Relaxed surfaces of ZrMgRh2 (Fm-3m)

Miller indices refer to the conventional cell with roughly a = 6.4 Å. A slab's termination, or an adsorbate's site, needn't be the most stable one. Unless it was free, the lattice is the bulk crystal's, which may come from another functional.

A (110) slab (7 Mg, 14 Rh and 7 Zr atoms), relaxed in r2SCAN:
28
Lattice="4.5018 0 0 0 6.3665 0 0 0 28.5054" pbc="T T F"
Mg 0 3.183 7.217
Zr 0 0 7.559
Rh 2.251 1.589 7.642
Rh 2.251 4.778 7.642
Rh 0 1.585 9.733
Zr 2.251 3.183 9.692
Rh 0 4.782 9.733
Mg 2.251 0 9.775
Zr 0 0 11.996
Rh 2.251 1.593 12.008
Mg 0 3.183 11.989
Rh 2.251 4.773 12.008
Mg 2.251 0 14.253
Rh 0 1.595 14.253
Zr 2.251 3.183 14.253
Rh 0 4.772 14.253
Zr 0 0 16.509
Rh 2.251 1.593 16.498
Mg 0 3.183 16.517
Rh 2.251 4.773 16.498
Mg 2.251 0 18.73
Rh 0 1.585 18.772
Zr 2.251 3.183 18.813
Rh 0 4.782 18.772
Zr 0 0 20.947
Rh 2.251 1.589 20.863
Rh 2.251 4.778 20.863
Mg 0 3.183 21.288

A (310) slab (11 Mg, 22 Rh and 11 Zr atoms), relaxed in r2SCAN:
44
Lattice="6.3665 0 0 0 10.0663 0 0 0 25.0663" pbc="T T F"
Mg 0 0.915 7.456
Zr 3.183 0.74 7.705
Rh 1.555 6.138 7.753
Rh 4.812 6.138 7.753
Mg 3.183 4.068 8.293
Zr 0 4.212 8.462
Rh 1.525 9.104 8.556
Rh 4.841 9.104 8.556
Rh 1.597 2.048 9.386
Rh 4.77 2.048 9.386
Zr 3.183 7.086 9.503
Mg 0 7.101 9.598
Zr 0 0.035 10.521
Rh 1.599 5.021 10.492
Rh 4.767 5.021 10.492
Mg 3.183 10.05 10.582
Zr 3.183 3.025 11.446
Mg 0 3.019 11.477
Rh 1.588 8.066 11.593
Rh 4.778 8.066 11.593
Rh 1.591 1.007 12.533
Rh 4.775 1.007 12.533
Zr 0 6.04 12.533
Mg 3.183 6.04 12.533
Rh 1.588 4.014 13.474
Rh 4.778 4.014 13.474
Mg 0 9.061 13.589
Zr 3.183 9.055 13.62
Zr 0 1.978 14.546
Mg 3.183 2.03 14.484
Rh 1.599 7.059 14.574
Rh 4.767 7.059 14.574
Mg 0 4.979 15.469
Zr 3.183 4.993 15.563
Rh 1.597 10.032 15.68
Rh 4.77 10.032 15.68
Rh 1.525 2.975 16.51
Rh 4.841 2.975 16.51
Zr 0 7.867 16.604
Mg 3.183 8.012 16.773
Rh 1.555 5.942 17.313
Rh 4.812 5.942 17.313
Zr 3.183 1.273 17.361
Mg 0 1.098 17.61

A (531) slab (20 Mg, 40 Rh and 20 Zr atoms), relaxed in r2SCAN:
80
Lattice="7.7973 0 0 2.5991 15.3766 0 0 0 25.7614" pbc="T T F"
Mg 2.792 10.134 7.488
Rh 3.932 3.464 8.013
Rh 5.213 11.155 8.006
Zr 6.452 4.189 8.204
Zr 7.768 11.926 8.168
Mg 3.887 6.087 8.314
Mg 5.174 13.754 8.303
Rh 2.568 12.685 8.437
Rh 1.29 5.048 8.48
Rh 6.466 6.689 8.981
Rh 7.777 14.405 8.991
Zr 10.377 15.338 9.125
Zr 9.055 7.604 9.154
Rh 2.54 0.823 9.441
Rh 3.818 8.547 9.389
Mg 5.138 1.68 9.505
Mg 6.438 9.371 9.484
Rh 7.73 2.606 9.908
Rh 9.06 10.291 9.851
Zr 2.561 3.489 10.158
Zr 3.908 11.218 10.181
Rh 5.17 4.371 10.466
Rh 6.51 12.064 10.471
Mg 7.793 5.247 10.797
Mg 9.108 12.941 10.781
Rh 2.584 6.155 10.991
Rh 3.872 13.872 10.98
Zr 5.157 7.028 11.237
Zr 6.453 14.718 11.234
Rh 6.5 0.23 11.5
Rh 7.788 7.915 11.517
Mg 1.298 1.113 11.811
Mg 2.6 8.803 11.789
Rh 3.909 1.982 12.074
Rh 5.216 9.66 12.077
Zr 6.482 2.83 12.322
Zr 7.786 10.521 12.31
Rh 1.308 3.737 12.631
Rh 2.617 11.429 12.635
Mg 3.891 4.608 12.88
Mg 5.206 12.306 12.881
Rh 6.48 5.485 13.126
Rh 7.789 13.177 13.13
Zr 2.615 14.084 13.439
Zr 1.311 6.394 13.451
Rh 3.881 7.254 13.684
Rh 5.188 14.933 13.688
Mg 5.199 0.425 13.95
Mg 6.497 8.111 13.972
Rh 9.107 9 14.244
Rh 7.795 1.307 14.262
Zr 2.644 2.196 14.527
Zr 3.94 9.886 14.525
Rh 5.225 3.042 14.781
Rh 6.513 10.759 14.77
Mg 7.786 3.973 14.98
Mg 9.102 11.667 14.965
Rh 2.587 4.851 15.29
Rh 3.927 12.543 15.295
Zr 5.188 5.696 15.581
Zr 6.536 13.426 15.604
Rh 7.834 6.623 15.91
Rh 9.164 14.308 15.853
Rh 3.958 0.714 16.32
Mg 2.659 7.543 16.277
Mg 3.959 15.234 16.257
Rh 5.279 8.368 16.372
Zr 6.517 1.576 16.636
Zr 7.839 9.311 16.607
Rh 1.32 2.51 16.77
Rh 2.631 10.226 16.781
Rh 6.529 4.23 17.324
Rh 7.807 11.866 17.281
Mg 5.21 10.828 17.447
Mg 3.923 3.161 17.458
Zr 1.329 4.988 17.593
Zr 2.645 12.725 17.558
Rh 5.165 13.451 17.748
Rh 3.883 5.759 17.755
Mg 6.304 6.78 18.273

A (211) slab (8 Mg, 16 Rh and 8 Zr atoms), relaxed in r2SCAN:
32
Lattice="4.5018 0 0 0 11.0271 0 0 0 24.0969" pbc="T T F"
Mg 2.251 5.513 7.377
Zr 2.251 0.092 7.656
Rh 2.251 2.769 7.72
Rh 2.251 8.342 7.718
Mg 0 1.941 8.716
Rh 0 4.68 8.779
Zr 0 7.402 8.76
Rh 0 10.191 8.809
Rh 2.251 0.931 10.102
Zr 2.251 3.727 10.064
Rh 2.251 6.454 10.063
Mg 2.251 9.202 10.15
Zr 0 0.034 11.409
Rh 0 2.754 11.412
Mg 0 5.511 11.356
Rh 0 8.265 11.395
Mg 2.251 1.84 12.741
Rh 2.251 4.597 12.685
Zr 2.251 7.317 12.688
Rh 2.251 10.113 12.702
Mg 0 9.176 13.947
Rh 0 0.898 14.034
Zr 0 3.624 14.033
Rh 0 6.421 13.995
Rh 2.251 2.672 15.318
Rh 2.251 8.187 15.288
Zr 2.251 10.976 15.337
Mg 2.251 5.41 15.381
Rh 0 4.582 16.377
Zr 0 7.259 16.441
Rh 0 10.037 16.378
Mg 0 1.839 16.72

A (531) slab (10 Mg, 20 Rh and 10 Zr atoms), relaxed in r2SCAN with the first 16 atoms held:
40
Lattice="7.7973 0 0 -1.2996 7.6883 0 0 0 25.4923" pbc="T T F"
Mg 1.3 6.81 10.728
Rh 1.3 1.538 10.997
Zr 0 3.954 11.266
Rh 6.498 6.37 11.536
Mg 6.498 1.098 11.805
Rh 5.198 3.515 12.074
Zr 3.899 5.931 12.343
Rh 3.899 0.659 12.612
Mg 2.599 3.075 12.881
Rh 1.3 5.492 13.15
Zr 1.3 0.22 13.419
Rh 0 2.636 13.688
Mg 6.498 5.052 13.957
Rh 5.198 7.469 14.226
Zr 5.198 2.197 14.495
Rh 3.899 4.613 14.764
Mg 5.159 1.072 7.489
Rh 3.718 3.28 8.003
Zr 2.549 5.663 8.164
Mg 1.155 2.792 8.298
Rh 2.679 0.419 8.415
Rh 0.092 5.239 8.981
Zr -1.212 7.668 9.151
Rh 6.542 2.345 9.408
Mg 5.266 4.785 9.503
Rh 3.945 7.211 9.858
Zr 3.892 1.977 10.173
Rh 2.614 4.405 10.479
Mg 2.584 7.014 14.977
Rh 2.575 1.762 15.291
Zr 1.264 4.191 15.618
Rh -0.036 6.635 15.843
Mg -0.088 1.34 16.245
Rh 6.424 3.754 16.302
Zr 5.153 6.144 16.61
Rh 5.09 0.854 16.772
Rh 2.627 5.697 17.28
Mg 4.033 3.289 17.416
Zr 2.616 0.453 17.552
Rh 1.469 2.813 17.746

A (331) slab (16 Mg, 32 Rh and 16 Zr atoms), relaxed in r2SCAN:
64
Lattice="4.5018 0 0 0 19.6229 0 0 0 26.6846" pbc="T T F"
Mg 0 3.196 7.488
Rh 2.251 1.586 8.087
Rh 0 11.213 8.088
Zr 0 0.011 8.329
Zr 2.251 9.789 8.392
Mg 2.251 6.601 8.656
Mg 0 16.46 8.661
Rh 2.251 18.101 8.734
Rh 0 8.237 8.761
Rh 0 5.169 9.388
Rh 2.251 14.981 9.401
Zr 0 13.389 9.627
Zr 2.251 3.647 9.688
Rh 0 2.066 10.068
Rh 2.251 11.876 10.054
Mg 2.251 0.514 10.472
Mg 0 10.307 10.507
Rh 2.251 8.768 10.811
Rh 0 18.58 10.763
Zr 0 7.203 11.131
Zr 2.251 16.998 11.073
Rh 2.251 5.711 11.534
Rh 0 15.457 11.469
Mg 0 4.143 11.885
Mg 2.251 13.933 11.859
Rh 0 12.397 12.223
Rh 2.251 2.584 12.252
Zr 0 1.02 12.617
Zr 2.251 10.846 12.646
Rh 0 9.299 13.01
Rh 2.251 19.085 12.962
Mg 0 17.543 13.305
Mg 2.251 7.76 13.379
Rh 0 6.218 13.722
Rh 2.251 16.004 13.674
Zr 0 14.457 14.039
Zr 2.251 4.66 14.068
Rh 0 3.096 14.432
Rh 2.251 12.906 14.462
Mg 2.251 1.537 14.8
Mg 0 11.37 14.825
Rh 2.251 9.847 15.216
Rh 0 19.592 15.151
Zr 0 8.305 15.612
Zr 2.251 18.101 15.553
Rh 2.251 6.723 15.921
Rh 0 16.536 15.873
Mg 0 5.166 16.212
Mg 2.251 14.996 16.177
Rh 2.251 3.614 16.616
Rh 0 13.427 16.63
Zr 0 2.034 16.997
Zr 2.251 11.914 17.058
Rh 2.251 0.511 17.297
Rh 0 10.322 17.284
Rh 2.251 17.067 17.923
Rh 0 7.202 17.951
Mg 2.251 8.843 18.024
Mg 0 18.702 18.028
Zr 0 15.515 18.293
Zr 2.251 5.669 18.355
Rh 0 4.095 18.597
Rh 2.251 14.09 18.597
Mg 2.251 2.484 19.197
